Relaxed structures from a DFT study of these cases:
- C on O's site with added F near the interface of amorphous SiO2 on amorphous InGaZnO4 (model 2)
- C on O's site near the interface of amorphous SiO2 on amorphous InGaZnO4 (model 2)

They can include metastable forms and reference structures, such as a clean host or a free molecule. Learned potentials proposed many of the starting structures, and made any amorphous part.

A periodic cell (CGa20In20O149Si35Zn20), relaxed in r2SCAN:
245
Lattice="11 0 0 0 11 0 0 0 26.7144" pbc="T T T"
In 8.39 5.785 0.086
In 10.986 9.043 0.063
O 3.525 9.054 0.146
Zn 9.01 1.169 0.232
O 6.974 1.454 0.157
O 7.236 3.957 0.537
Zn 10.717 3.521 0.621
O 6.702 6.914 0.732
O 6.799 9.491 0.898
Zn 5.891 0.174 0.986
O 9.735 10.556 0.988
Ga 2.543 10.52 1.092
Zn 2.658 7.565 1.235
O 9.726 7.824 1.291
Zn 2.344 2.562 1.723
O 3.956 6.243 1.676
O 4.219 0.059 1.787
O 9.525 2.413 1.784
O 1.435 9.183 1.802
O 1.005 4.076 2.021
O 1.61 0.854 2.13
O 9.068 5.341 2.084
Zn 10.702 6.563 2.337
In 8.488 9.25 2.268
Zn 10.55 0.743 2.441
In 7.894 3.455 2.592
In 5.716 6.673 2.58
O 1.485 6.839 2.924
O 3.531 3.336 2.952
In 2.84 5.254 3.184
O 6.597 2.029 3.373
O 7.459 7.666 3.439
Ga 4.561 10.281 3.462
O 8.932 10.85 3.54
O 6.75 5.09 3.642
Ga 1.62 8.593 3.626
O 3.529 8.773 3.681
O 6.363 10.226 3.741
In 0.068 3.621 3.82
Ga 8.484 6.007 3.827
Zn 4.814 2.425 4.017
Zn 1.916 0.801 4.189
O 0.187 1.645 4.252
Ga 7.355 0.699 4.441
O 9.147 4.092 4.396
O 4.441 6.287 4.398
O 10.062 6.774 4.389
O 3.841 0.652 4.47
O 0.903 10.024 4.594
Zn 10.072 0.13 5.147
O 1.565 4.655 5.055
Zn 6.871 8.713 5.087
Ga 5.726 5.182 5.334
Ga 3.719 7.749 5.43
O 1.792 7.801 5.521
O 4.557 3.683 5.589
O 8.622 1.387 5.662
O 5.011 9.065 5.939
Ga 2.769 3.637 6.12
In 0.205 6.371 6.096
O 6.668 6.771 6.109
O 8.284 9.596 6.083
O 6.157 0.994 6.248
O 2.456 1.807 6.361
In 9.046 3.305 6.431
O 7.02 4.256 6.412
Ga 1.068 9.484 6.439
In 4.255 0.144 6.508
O 10.975 10.982 6.91
O 4.034 6.694 6.99
O 9.531 5.356 7.085
O 10.989 3.066 7.225
Zn 7.855 0.423 7.294
Zn 6.163 2.714 7.278
Ga 7.733 5.82 7.327
O 2.663 9.9 7.253
Ga 0.9 1.476 7.374
O 10.818 8.341 7.406
Zn 5.596 7.817 7.452
Ga 8.994 8.831 7.558
O 2.748 4.168 7.898
O 8.068 2.323 8.14
O 1.139 6.209 8.051
Ga 3.03 6.054 8.348
O 8.155 7.413 8.392
Zn 0.62 4.351 8.548
O 4.367 0.652 8.596
O 8.325 10.125 8.763
Zn 3.297 2.505 8.856
O 5.38 3.074 9.002
O 5.394 8.761 9.039
O 1.577 1.446 9.102
O 7.257 5.17 9.075
Ga 0.646 7.796 9.172
In 3.52 9.732 9.155
O 2.584 7.748 9.547
O 4.234 5.806 9.786
Ga 8.757 6.108 9.832
Ga 8.528 2.709 9.86
Ga 5.673 4.641 9.93
O 0.496 9.547 9.993
Zn 9.807 10.499 9.981
O 9.799 1.413 10.209
O 10.335 7.051 10.209
In 7.021 8.917 10.28
C 1.002 3.856 10.418
In 5.188 1.352 10.457
Ga 0.5 1.979 10.528
O 9.333 4.329 10.5
O 3.633 2.755 10.826
O 3.47 10.642 11.043
O 7.25 2.14 11.11
Ga 3.72 7.106 11.114
O 7.898 7.091 11.175
O 6.064 10.615 11.305
O 8.708 9.704 11.508
Ga 2.578 4.016 11.613
In 1.546 10.111 11.706
O 5.947 4.742 11.767
O 5.322 7.885 11.843
O 0.804 1.045 12.079
Zn 10.131 4.643 12.229
In 9.67 7.93 12.224
O 3.032 5.737 12.258
O 2.723 8.306 12.266
In 7.633 0.39 12.393
Zn 6.923 3.376 12.7
In 4.405 9.673 12.715
In 6.677 6.436 12.753
O 10.799 6.285 12.855
Zn 1.505 7.014 13.137
O 0.301 9.042 13.268
O 2.543 3.445 13.376
O 6.197 1.823 13.525
O 8.221 4.641 13.543
O 10.369 3.317 13.746
O 8.183 7.527 13.828
O 2.381 10.563 13.783
O 8.886 0.639 13.909
In 1.053 1.99 13.878
In 3.491 5.043 14.248
O 5.568 10.45 14.197
O 5.311 6.191 14.409
Si 1.112 9.844 14.46
Si 9.2 3.965 14.696
Si 5.61 0.958 14.771
O 0.131 0.035 15.008
O 2.191 6.474 15.065
O 4.156 1.527 15.231
Si 9.495 10.918 15.179
Si 8.181 8.038 15.364
O 9.029 9.398 15.387
O 8.236 2.972 15.526
O 4.039 8.213 15.6
O 1.668 2.457 15.73
Si 5.316 7.221 15.699
O 1.451 8.892 15.712
O 9.894 4.9 15.841
O 6.612 8.143 15.783
Si 2.531 7.745 16.029
O 6.56 1.068 16.096
Si 3.186 2.406 16.154
O 3.908 3.974 16.153
O 9.155 0.711 16.54
O 8.812 7.107 16.503
Si 7.94 1.767 16.563
O 5.124 6.212 16.954
Si 9.41 5.759 17.131
Si 4.675 4.737 17.429
O 2.548 7.514 17.615
O 3.192 1.961 17.692
O 5.934 3.877 17.875
O 8.291 4.968 17.986
O 7.923 2.324 18.077
O 10.564 6.177 18.183
O 0.76 0.794 18.408
Si 7.398 3.763 18.568
O 3.646 4.833 18.643
Si 2.031 1.78 18.797
Si 2.585 7.924 19.181
O 1.408 3.196 19.266
O 9.871 9.783 19.259
O 2.999 9.463 19.439
Si 10.864 0.059 19.56
Si 10.868 6.558 19.736
O 1.143 7.541 19.78
O 2.896 1.086 19.981
O 3.663 7.05 19.991
Si 3.811 5.46 20.138
O 7.353 3.808 20.174
O 9.94 1.148 20.351
O 0.142 5.158 20.527
O 9.703 7.439 20.456
Si 2.566 10.602 20.521
Si 9.299 9.003 20.611
O 0.968 10.502 20.621
Si 1.276 4 20.668
O 5.276 5.25 20.709
O 2.674 4.749 21.029
O 7.706 9.065 20.968
Si 6.481 4.439 21.387
Si 9.402 0.608 21.793
O 1.007 2.873 21.794
O 9.831 9.996 21.839
O 7.779 0.556 21.891
O 3.199 10.468 21.971
Si 7.248 10.031 22.224
O 5.823 3.259 22.264
O 7.341 5.465 22.256
O 5.658 9.894 22.32
O 10.044 1.538 22.941
Si 4.398 10.611 23.022
Si 0.47 2.277 23.189
O 4.854 1.109 23.397
O 9.62 4.997 23.405
O 8.801 7.412 23.36
Si 8.257 5.883 23.52
Si 5.281 2.639 23.632
O 7.851 9.75 23.711
O 1.385 1.225 24.034
O 3.928 3.373 24.198
O 0.478 3.494 24.235
O 0.936 6.02 24.282
Si 8.871 8.672 24.38
O 3.878 9.911 24.37
Si 10.776 4.906 24.505
O 6.442 2.83 24.759
O 3.219 7.347 24.812
O 10.312 9.169 24.832
O 7.549 5.639 24.921
Si 2.049 6.385 25.4
O 5.585 8.336 25.445
Si 4 8.661 25.374
Si 1.199 1.273 25.661
Si 3.449 3.534 25.732
O 8.161 8.189 25.786
O 2.736 4.968 25.93
O 10.229 4.918 26.052
O 10.779 1.839 26.195
O 2.371 2.368 26.263
O 1.53 10.81 26.255
Si 6.358 2.916 26.382
Si 6.739 8.261 26.543
O 1.293 7.164 26.597
O 4.751 3.19 26.679

A periodic cell (CGa20In20O149Si35Zn20), relaxed in r2SCAN:
245
Lattice="11 0 0 0 11 0 0 0 26.7144" pbc="T T T"
In 10.99 9.01 0.048
O 6.977 1.449 0.133
In 8.411 5.797 0.104
O 3.512 9.029 0.144
Zn 9.015 1.127 0.211
O 7.229 3.957 0.539
Zn 10.709 3.49 0.614
O 6.707 6.915 0.743
O 6.784 9.487 0.9
Zn 5.895 0.185 0.989
O 9.736 10.512 0.97
Ga 2.535 10.499 1.093
Zn 2.663 7.538 1.236
O 9.718 7.761 1.256
Zn 2.339 2.528 1.722
O 3.958 6.215 1.69
O 4.22 0.027 1.78
O 9.518 2.37 1.764
O 1.432 9.154 1.805
O 1.002 4.049 2.018
O 1.611 0.824 2.142
O 9.074 5.299 2.086
In 8.482 9.189 2.241
Zn 10.708 6.528 2.334
Zn 10.547 0.699 2.429
In 7.882 3.408 2.564
In 5.719 6.636 2.588
O 1.488 6.81 2.931
O 3.521 3.299 2.963
In 2.836 5.219 3.189
O 6.584 1.959 3.322
Ga 4.551 10.232 3.444
O 7.467 7.61 3.452
O 8.928 10.772 3.514
O 6.743 5.041 3.642
Ga 1.629 8.566 3.626
O 3.532 8.722 3.697
O 6.348 10.144 3.747
In 0.064 3.58 3.809
Ga 8.489 5.95 3.823
Zn 4.809 2.365 4.008
Zn 1.903 0.797 4.241
O 0.145 1.601 4.23
Ga 7.343 0.625 4.391
O 9.129 4.029 4.362
O 4.434 6.232 4.424
O 10.071 6.715 4.382
O 3.843 0.598 4.464
O 0.909 9.981 4.611
Zn 10.072 0.049 5.13
O 1.549 4.618 5.071
Zn 6.871 8.646 5.112
Ga 5.728 5.123 5.333
Ga 3.716 7.686 5.462
O 1.797 7.755 5.535
O 8.606 1.287 5.607
O 4.566 3.613 5.595
O 5.016 8.985 5.971
Ga 2.762 3.578 6.133
In 0.252 6.337 6.074
O 6.643 6.715 6.146
O 8.305 9.526 6.089
O 6.148 0.935 6.195
O 2.366 1.757 6.269
In 8.985 3.192 6.348
O 7.032 4.209 6.407
In 4.27 0.068 6.49
Ga 1.079 9.456 6.46
O 10.965 10.935 6.915
O 9.548 5.28 6.998
O 3.962 6.638 7.052
Zn 6.109 2.659 7.224
Zn 7.826 0.335 7.258
O 10.875 2.974 7.277
Ga 7.739 5.767 7.337
O 2.68 9.861 7.254
Ga 0.879 1.446 7.392
O 10.876 8.286 7.437
Zn 5.554 7.723 7.495
Ga 9.052 8.799 7.566
O 2.78 4.069 7.897
O 7.999 2.217 8.067
O 1.052 6.074 8.179
Zn 10.879 4.514 8.447
Ga 2.952 5.902 8.374
O 8.292 7.331 8.363
O 4.413 0.609 8.566
O 8.335 10.066 8.768
Zn 3.301 2.467 8.904
O 5.399 3.059 8.966
O 1.619 1.417 9.081
O 7.15 5.276 9.086
O 5.403 8.693 9.07
Ga 0.661 7.783 9.246
In 3.535 9.708 9.157
O 2.588 7.725 9.562
Ga 8.59 2.682 9.726
Ga 8.755 6.141 9.849
O 9.511 4.352 9.883
Ga 5.645 4.617 9.925
O 4.071 5.645 9.887
O 0.518 9.557 9.998
Zn 9.831 10.515 9.961
O 9.899 1.436 10.066
O 10.371 7.045 10.325
In 7.021 8.919 10.323
In 5.307 1.349 10.386
Ga 0.58 2.043 10.469
O 3.766 2.671 10.864
O 3.498 10.633 11.024
O 7.371 2.19 11.07
C 0.958 3.841 11.105
Ga 3.719 7.138 11.132
O 7.909 7.1 11.203
O 6.116 10.644 11.304
Ga 2.869 4.096 11.525
O 8.735 9.738 11.508
In 1.564 10.175 11.7
O 5.924 4.744 11.759
O 5.339 7.901 11.837
O 0.806 1.108 12.054
O 3.091 5.803 12.32
In 9.663 7.977 12.282
O 2.735 8.361 12.284
In 7.696 0.439 12.381
Zn 10.847 4.747 12.361
Zn 6.952 3.398 12.678
In 4.426 9.71 12.713
In 6.694 6.418 12.793
O 10.795 6.444 13.09
Zn 1.526 7.162 13.225
O 2.545 3.493 13.307
O 0.312 9.16 13.268
O 6.245 1.822 13.484
O 8.107 4.727 13.575
O 10.356 3.424 13.809
O 2.404 10.645 13.779
O 8.957 0.725 13.885
In 1.026 2.062 13.857
O 8.151 7.607 13.854
O 5.568 10.477 14.208
In 3.46 5.086 14.284
O 5.294 6.25 14.433
Si 1.137 9.935 14.466
Si 9.143 4.08 14.68
Si 5.636 0.995 14.75
O 0.161 0.117 15.037
O 2.191 6.529 15.113
Si 9.52 0.003 15.178
O 4.194 1.606 15.2
Si 8.169 8.128 15.386
O 9.013 9.493 15.373
O 8.214 3.05 15.516
O 4.038 8.275 15.638
O 1.7 2.551 15.682
Si 5.312 7.277 15.721
O 1.466 8.961 15.706
O 9.821 5.016 15.835
O 6.602 8.206 15.82
O 6.582 1.113 16.078
Si 3.206 2.451 16.134
Si 2.532 7.811 16.062
O 3.916 4.024 16.162
O 9.173 0.801 16.532
Si 7.946 1.845 16.55
O 8.82 7.237 16.551
O 5.117 6.267 16.979
Si 9.378 5.855 17.144
Si 4.672 4.79 17.443
O 2.525 7.575 17.645
O 3.18 1.969 17.661
O 5.921 3.921 17.894
O 8.251 5.066 17.997
O 7.933 2.4 18.065
O 10.556 6.214 18.192
O 0.759 0.811 18.407
Si 7.394 3.829 18.57
O 3.631 4.87 18.649
Si 2.031 1.8 18.783
Si 2.574 7.953 19.217
O 1.41 3.215 19.257
O 9.887 9.794 19.26
O 2.991 9.489 19.479
Si 10.861 0.084 19.563
Si 10.861 6.574 19.749
O 1.138 7.555 19.818
O 2.907 1.116 19.966
O 3.657 7.074 20.014
O 7.356 3.849 20.178
Si 3.798 5.481 20.151
O 9.916 1.163 20.342
O 0.129 5.165 20.526
O 9.693 7.452 20.468
Si 2.563 10.647 20.538
Si 9.296 9.018 20.608
O 0.965 10.561 20.642
Si 1.267 4.01 20.664
O 5.26 5.26 20.726
O 2.659 4.765 21.035
O 7.701 9.083 20.956
Si 6.468 4.447 21.395
Si 9.388 0.621 21.788
O 1.002 2.874 21.785
O 9.823 10.011 21.836
O 7.766 0.567 21.893
O 3.196 10.53 21.989
Si 7.239 10.038 22.217
O 5.815 3.246 22.25
O 7.313 5.462 22.29
O 5.648 9.894 22.313
O 10.037 1.544 22.936
Si 4.403 10.617 23.035
Si 0.469 2.273 23.18
O 4.887 1.098 23.44
O 9.607 4.991 23.414
O 8.787 7.41 23.363
Si 8.247 5.883 23.538
Si 5.29 2.64 23.631
O 7.845 9.753 23.703
O 1.383 1.216 24.021
O 3.928 3.364 24.192
O 0.478 3.486 24.23
O 0.928 6.009 24.282
Si 8.86 8.674 24.376
O 3.875 9.896 24.368
Si 10.77 4.894 24.506
O 6.453 2.861 24.75
O 3.211 7.332 24.802
O 10.309 9.159 24.822
O 7.556 5.649 24.949
Si 2.046 6.367 25.395
O 5.574 8.313 25.444
Si 3.991 8.644 25.37
Si 1.2 1.254 25.649
Si 3.447 3.517 25.726
O 8.149 8.208 25.786
O 2.736 4.952 25.927
O 10.233 4.899 26.057
O 10.778 1.815 26.181
O 1.532 10.792 26.249
O 2.369 2.351 26.257
Si 6.362 2.917 26.372
Si 6.727 8.257 26.543
O 1.296 7.142 26.598
O 4.751 3.171 26.671

A periodic cell (CGa20In20O149Si35Zn20, charge +3, net moment 1 μB), relaxed in r2SCAN:
245
Lattice="11 0 0 0 11 0 0 0 26.7144" pbc="T T T"
O 7.013 1.454 0.03
In 8.438 5.852 0.097
O 3.485 9.014 0.142
O 7.272 3.962 0.522
Zn 10.751 3.502 0.63
O 6.738 6.968 0.767
O 9.631 10.473 0.763
Zn 5.839 0.241 0.888
O 6.72 9.527 0.866
Ga 2.51 10.483 1.044
Zn 2.651 7.522 1.234
O 9.731 7.724 1.166
O 4.164 0.101 1.728
O 3.944 6.192 1.689
Zn 2.439 2.538 1.758
O 1.381 9.183 1.784
O 1.095 4.078 2.013
Zn 10.517 0.636 2.084
O 1.5 0.87 2.085
O 9.72 2.485 2.054
O 9.07 5.349 2.107
In 8.47 9.127 2.111
Zn 10.735 6.55 2.303
In 7.909 3.512 2.548
In 5.705 6.661 2.57
O 1.494 6.841 2.949
O 6.552 2.012 3.062
O 3.543 3.264 3.109
In 2.826 5.205 3.187
Ga 4.524 10.32 3.401
O 9.051 10.745 3.35
O 7.447 7.693 3.455
Ga 1.597 8.611 3.607
In 0.001 3.498 3.692
O 6.762 5.114 3.687
O 3.514 8.804 3.693
O 6.331 10.229 3.726
Ga 8.498 6.032 3.832
Ga 7.491 0.684 3.911
Zn 1.847 0.753 4.05
Zn 4.883 2.344 4.174
O 10.036 6.899 4.35
O 3.71 0.607 4.436
O 9.18 4.178 4.44
O 4.467 6.351 4.404
O 0.821 10.024 4.559
O 0.416 1.804 4.715
Zn 10.138 0.29 5.011
O 1.538 4.689 5.071
Zn 6.814 8.72 5.085
O 8.515 1.432 5.277
Ga 5.743 5.286 5.367
Ga 3.705 7.784 5.429
O 1.772 7.864 5.541
O 4.573 3.812 5.684
O 5.827 1.281 5.937
In 0.234 6.382 5.95
Ga 2.764 3.72 6.121
O 4.987 9.075 6.051
O 6.695 6.835 6.214
O 8.032 9.672 6.294
In 8.956 3.244 6.353
Ga 0.972 9.523 6.425
In 4.134 0.17 6.484
O 7.062 4.322 6.478
O 2.627 1.92 6.643
Zn 7.444 0.449 6.692
O 10.887 0.03 6.861
O 4.025 6.69 6.982
Zn 5.943 2.817 7.109
O 9.605 5.398 7.125
Ga 0.893 1.491 7.284
O 10.781 2.959 7.329
Ga 7.829 5.879 7.339
O 2.544 9.975 7.288
O 10.713 8.462 7.482
Zn 5.539 7.835 7.551
Ga 8.951 9.085 7.732
O 7.883 1.967 7.874
O 2.551 4.268 7.929
O 1.069 6.301 7.975
Zn 0.385 4.505 8.238
Ga 2.988 6.081 8.327
O 4.742 0.242 8.526
O 8.137 7.575 8.53
Zn 3.213 2.657 8.828
O 5.3 3.037 8.89
O 1.557 1.555 9.06
O 7.502 5.159 9.126
Ga 0.657 7.836 9.119
In 3.489 9.634 9.119
O 8.277 10.254 9.119
O 5.232 8.314 9.402
Ga 8.255 1.242 9.46
O 2.593 7.642 9.467
Ga 5.854 4.567 9.723
O 4.32 5.651 9.738
Ga 8.833 6.325 9.829
O 0.652 9.56 9.983
C 10.753 3.95 10.185
O 9.859 1.133 10.279
O 10.436 7.097 10.309
In 5.117 1.142 10.376
Ga 0.457 1.985 10.421
Zn 9.898 10.181 10.372
In 6.993 8.755 10.495
O 9.771 4.38 10.694
O 3.593 2.577 10.776
O 7.194 1.748 10.934
Ga 4.113 7.173 10.899
O 3.537 10.68 10.967
O 8.009 6.904 11.349
O 6.021 10.42 11.421
Ga 3.842 4.046 11.749
O 5.811 4.458 11.665
In 1.65 10.27 11.672
O 8.668 9.507 11.75
O 0.964 1.27 12.028
O 5.551 7.751 12.042
O 2.937 8.35 11.979
O 3.345 5.798 12.223
Zn 7.104 3.133 12.425
Zn 1.742 7.009 12.486
In 9.737 7.79 12.465
In 7.495 0.159 12.649
In 4.458 9.622 12.772
In 6.797 6.177 12.88
O 0.145 6.382 13.083
O 0.338 9.191 13.066
O 2.997 3.463 13.317
O 6.211 1.846 13.524
O 8.105 4.465 13.475
O 2.487 10.454 13.744
O 8.997 0.74 13.849
In 1.224 2.241 13.762
O 8.304 7.277 14.025
O 10.602 3.621 14.057
O 5.695 10.488 14.2
In 3.548 5.104 14.377
Si 1.144 9.795 14.37
O 5.439 6.027 14.501
Si 9.138 3.999 14.66
Zn 0.378 5.442 14.709
Si 5.647 1.008 14.805
O 0.209 10.974 15.004
Si 9.567 10.958 15.126
O 8.96 9.452 15.203
O 4.166 1.484 15.26
O 3.943 7.936 15.43
Si 8.15 8.082 15.427
O 2.07 6.136 15.451
O 1.387 8.662 15.495
O 1.786 2.734 15.601
O 8.338 3.005 15.606
Si 5.343 7.144 15.716
O 6.544 8.19 15.698
O 9.693 5.191 15.764
O 6.609 1.136 16.109
Si 2.465 7.626 16.076
Si 3.251 2.456 16.16
O 4.054 3.96 16.199
O 9.198 0.694 16.512
Si 8.009 1.776 16.609
O 8.712 7.33 16.734
O 5.201 6.22 17.03
Si 9.295 5.915 17.227
Si 4.736 4.738 17.51
O 3.098 1.95 17.655
O 2.583 7.697 17.652
O 5.952 3.842 17.99
O 8.251 4.99 17.998
O 7.997 2.333 18.117
O 10.555 6.21 18.178
O 0.713 0.819 18.407
Si 7.431 3.748 18.643
O 3.625 4.864 18.639
Si 1.974 1.806 18.805
O 9.848 9.803 19.247
O 1.366 3.232 19.258
Si 2.595 7.987 19.258
Si 10.827 0.083 19.57
O 3.022 9.505 19.562
Si 10.861 6.595 19.755
O 1.134 7.577 19.78
O 2.861 1.142 19.982
O 3.654 7.057 20.02
O 7.416 3.816 20.24
Si 3.796 5.464 20.154
O 9.893 1.172 20.346
O 9.671 7.462 20.438
O 0.127 5.192 20.529
Si 9.253 9.025 20.593
O 0.938 10.552 20.636
Si 2.536 10.678 20.581
Si 1.248 4.02 20.674
O 5.277 5.223 20.668
O 7.657 9.081 20.933
O 2.656 4.749 21.036
Si 6.454 4.42 21.407
Si 9.34 0.623 21.778
O 0.956 2.895 21.798
O 9.778 10.014 21.822
O 7.717 0.574 21.858
O 3.141 10.623 22.047
O 5.758 3.216 22.222
Si 7.182 10.048 22.181
O 7.252 5.439 22.333
O 5.59 9.901 22.282
O 9.985 1.536 22.944
Si 4.38 10.633 23.055
Si 0.415 2.271 23.178
O 8.725 7.421 23.335
O 9.565 5.003 23.442
O 4.924 1.079 23.518
Si 5.276 2.639 23.628
Si 8.203 5.894 23.552
O 7.79 9.778 23.675
O 1.33 1.216 24.028
O 3.903 3.342 24.192
O 0.409 3.457 24.262
O 0.907 5.981 24.287
Si 8.812 8.696 24.327
O 3.852 9.893 24.382
Si 10.735 4.884 24.52
O 6.454 2.942 24.719
O 10.275 9.176 24.745
O 3.176 7.321 24.792
O 7.534 5.698 24.981
Si 2.034 6.338 25.387
O 5.534 8.271 25.433
Si 3.96 8.627 25.357
Si 1.172 1.265 25.648
Si 3.441 3.502 25.726
O 8.123 8.271 25.767
O 2.73 4.936 25.936
O 10.227 4.89 26.085
O 10.733 1.798 26.235
O 1.485 10.79 26.234
O 2.348 2.342 26.276
Si 6.381 2.955 26.337
Si 6.696 8.279 26.514
Zn 8.938 0.998 26.561
O 1.285 7.123 26.597
In 0.001 8.962 26.648
O 4.761 3.153 26.668

A periodic cell (CGa20In20O149Si35Zn20, charge +4), relaxed in r2SCAN:
245
Lattice="11 0 0 0 11 0 0 0 26.7144" pbc="T T T"
Zn 8.929 1.202 0.062
O 3.49 9.1 0.126
O 6.91 1.486 0.154
Zn 10.798 3.549 0.408
O 7.18 3.967 0.514
Zn 5.745 0.13 0.733
O 6.631 6.894 0.678
O 6.652 9.469 0.825
O 9.575 10.595 0.874
Zn 2.6 7.623 1.112
Ga 2.462 10.523 1.081
O 9.64 7.934 1.234
Zn 2.493 2.461 1.639
O 3.814 6.279 1.62
O 4.132 0.165 1.713
O 9.659 2.473 1.806
O 1.152 4.065 1.803
O 1.412 9.151 1.812
O 9.037 5.401 1.97
O 1.491 0.877 2.221
Zn 10.635 6.717 2.236
In 8.351 9.318 2.18
Zn 10.492 0.624 2.276
In 7.899 3.483 2.486
In 5.602 6.701 2.479
O 3.534 3.271 3.003
In 2.749 5.193 3.026
O 1.304 6.805 3.179
O 7.3 7.712 3.346
O 6.714 2.087 3.441
In 10.996 3.428 3.353
Ga 4.574 10.336 3.352
O 9.015 10.825 3.532
O 6.717 5.098 3.575
Ga 8.382 6.1 3.633
Ga 1.677 8.656 3.612
O 6.391 10.271 3.648
O 3.577 8.805 3.662
Zn 4.895 2.385 3.964
O 9.227 4.099 4.212
Zn 1.879 0.881 4.264
O 4.383 6.283 4.329
O 9.821 7.009 4.265
O 3.841 0.651 4.429
Ga 7.412 0.691 4.435
O 0.187 1.842 4.614
O 0.959 10.037 4.653
O 1.669 4.571 4.894
Zn 6.893 8.755 4.978
Zn 10.204 0.061 5.14
Ga 5.668 5.237 5.204
In 0.417 6.312 5.371
Ga 3.781 7.743 5.423
O 4.79 3.658 5.641
O 1.874 7.821 5.565
O 8.673 1.147 5.788
O 5.139 8.964 5.921
In 9.521 3.029 6.018
Ga 2.893 3.64 5.986
O 6.194 0.897 6.122
O 6.802 6.432 6.096
O 8.212 9.362 6.251
In 4.309 0.061 6.426
O 2.584 1.836 6.418
Ga 1.13 9.44 6.529
O 10.104 5.289 6.641
O 7.731 3.883 6.781
Ga 8.276 5.606 6.912
O 4.13 6.675 6.984
O 0.111 10.964 6.974
Zn 6.332 2.61 7.095
Zn 7.825 0.079 7.298
O 2.78 9.845 7.259
Zn 5.779 7.682 7.401
Ga 1.049 1.424 7.503
O 10.886 2.834 7.54
O 10.937 8.301 7.528
Ga 9.097 8.556 7.619
O 2.745 4.239 7.737
Zn 0.498 4.564 8.019
O 8.369 6.903 8.244
Ga 3.153 6.02 8.369
O 4.495 0.58 8.527
O 1.321 6.196 8.527
O 7.534 1.53 8.608
Zn 3.527 2.615 8.562
O 5.417 3.207 8.81
O 8.377 9.696 8.919
O 5.547 8.682 8.98
O 1.885 1.672 9.123
In 3.686 9.683 9.148
Ga 0.77 7.813 9.278
Ga 8.267 2.779 9.703
O 7.687 4.598 9.706
O 10.232 4.729 9.722
O 2.759 7.861 9.717
O 4.407 5.8 9.795
Ga 5.836 4.642 9.902
Ga 8.9 6.18 9.893
In 5.769 1.296 9.987
O 0.65 9.659 9.974
Zn 9.798 9.879 10.151
O 10.229 7.473 10.325
O 9.969 2.705 10.516
In 6.924 8.825 10.492
C 10.434 3.872 10.679
Ga 2.406 1.382 10.818
O 3.851 2.537 10.824
O 3.271 10.69 11.027
O 7.36 2.103 11.228
O 7.841 6.929 11.234
Ga 3.757 7.107 11.194
O 5.957 10.608 11.291
O 8.606 9.642 11.717
O 5.693 4.537 11.847
In 1.44 9.945 11.842
Ga 3.838 3.985 11.938
O 5.365 7.896 11.91
O 1.057 1.144 12.019
O 3.121 5.691 12.27
Zn 10.839 4.618 12.439
O 2.786 8.313 12.405
In 9.584 7.875 12.469
In 7.407 0.3 12.631
Zn 7.057 3.307 12.777
In 4.357 9.737 12.802
In 6.651 6.321 12.893
O 10.905 6.372 12.963
O 2.898 3.377 13.393
Zn 1.545 7.159 13.359
O 0.302 9.045 13.422
O 8.18 4.678 13.524
O 6.092 1.923 13.608
O 8.923 0.759 13.84
O 2.4 10.557 13.842
In 1.103 2.022 13.876
O 10.451 3.411 13.91
O 8.127 7.465 13.95
O 5.682 10.536 14.155
In 3.338 5.08 14.486
O 5.218 6.231 14.457
Si 1.125 9.911 14.594
Si 9.183 4.072 14.726
Si 5.587 1.03 14.864
O 0.129 0.138 14.991
Si 9.472 0.024 15.142
O 2.108 6.56 15.213
O 8.947 9.503 15.25
O 4.1 1.436 15.341
Si 8.133 8.127 15.448
O 8.233 3.037 15.512
O 1.711 2.669 15.652
O 3.998 8.259 15.67
O 9.776 5.103 15.824
Si 5.274 7.257 15.767
O 6.556 8.203 15.816
O 1.44 8.995 15.862
O 6.567 1.145 16.146
Si 3.174 2.426 16.214
O 3.953 3.958 16.226
Si 2.509 7.831 16.193
O 9.146 0.775 16.517
Si 7.955 1.858 16.593
O 8.822 7.317 16.63
O 5.101 6.229 16.997
Si 9.354 5.896 17.186
Si 4.665 4.763 17.523
O 3.054 1.942 17.716
O 2.546 7.568 17.75
O 5.907 3.892 17.974
O 8.198 5.096 17.972
O 7.984 2.436 18.084
O 10.541 6.209 18.222
O 0.636 0.815 18.418
Si 7.403 3.845 18.608
O 3.558 4.887 18.654
Si 1.893 1.803 18.831
O 1.288 3.241 19.245
Si 2.527 7.962 19.333
O 9.755 9.798 19.252
Si 10.739 0.073 19.571
O 2.95 9.495 19.572
Si 10.798 6.595 19.791
O 1.06 7.592 19.862
O 2.758 1.135 20.024
O 3.575 7.048 20.13
O 7.395 3.866 20.207
Si 3.725 5.452 20.182
O 9.811 1.16 20.358
O 9.592 7.454 20.46
O 0.07 5.194 20.574
Si 9.172 9.015 20.599
O 0.842 10.523 20.635
Si 2.437 10.658 20.588
Si 1.18 4.012 20.669
O 5.214 5.2 20.655
O 7.573 9.079 20.93
O 2.6 4.705 21.054
Si 6.44 4.469 21.369
Si 9.271 0.615 21.794
O 0.889 2.854 21.761
O 9.689 10 21.842
O 7.649 0.573 21.894
O 3.023 10.579 22.064
O 7.229 5.563 22.219
O 5.5 9.932 22.247
Si 7.096 10.046 22.17
O 5.814 3.277 22.254
O 9.933 1.526 22.957
Si 4.297 10.668 23.016
Si 0.365 2.263 23.151
O 9.518 4.99 23.333
O 8.78 7.429 23.335
O 4.808 1.14 23.426
Si 8.181 5.92 23.457
Si 5.235 2.67 23.602
O 7.658 9.723 23.675
O 1.302 1.215 23.999
O 3.878 3.413 24.165
O 0.402 3.494 24.199
O 0.841 6.048 24.224
Si 8.758 8.716 24.306
Si 10.693 4.915 24.404
O 3.828 9.971 24.395
O 6.379 2.867 24.754
O 3.087 7.391 24.809
O 10.175 9.3 24.755
O 7.458 5.662 24.855
Si 3.924 8.681 25.329
Si 1.934 6.393 25.357
O 5.486 8.273 25.385
Si 1.132 1.263 25.606
Si 3.371 3.556 25.68
O 8.092 8.196 25.742
O 2.622 4.973 25.894
O 10.162 4.943 25.969
O 10.706 1.835 26.141
O 2.319 2.343 26.232
O 1.411 10.816 26.288
Si 6.273 2.944 26.358
Si 6.653 8.23 26.462
O 1.173 7.164 26.584
O 4.662 3.219 26.672
In 8.323 5.785 26.688
In 10.862 9.07 26.652
